Relaxed crystal structures

Li3Mg (Fm-3m), relaxed in PBE:
{"group": "Fm-3m", "cell": {"a": 6.867}, "sites": [["Li", "4a", 0, 0, 0], ["Li", "8c", 0.25, 0.25, 0.25], ["Mg", "4b", 0.5, 0.5, 0.5]]}

Li3C (Fm-3m), no spin, relaxed in PBE:
{"group": "Fm-3m", "cell": {"a": 5.28}, "sites": [["Li", "4a", 0, 0, 0], ["Li", "8c", 0.25, 0.25, 0.25], ["C", "4b", 0.5, 0.5, 0.5]]}
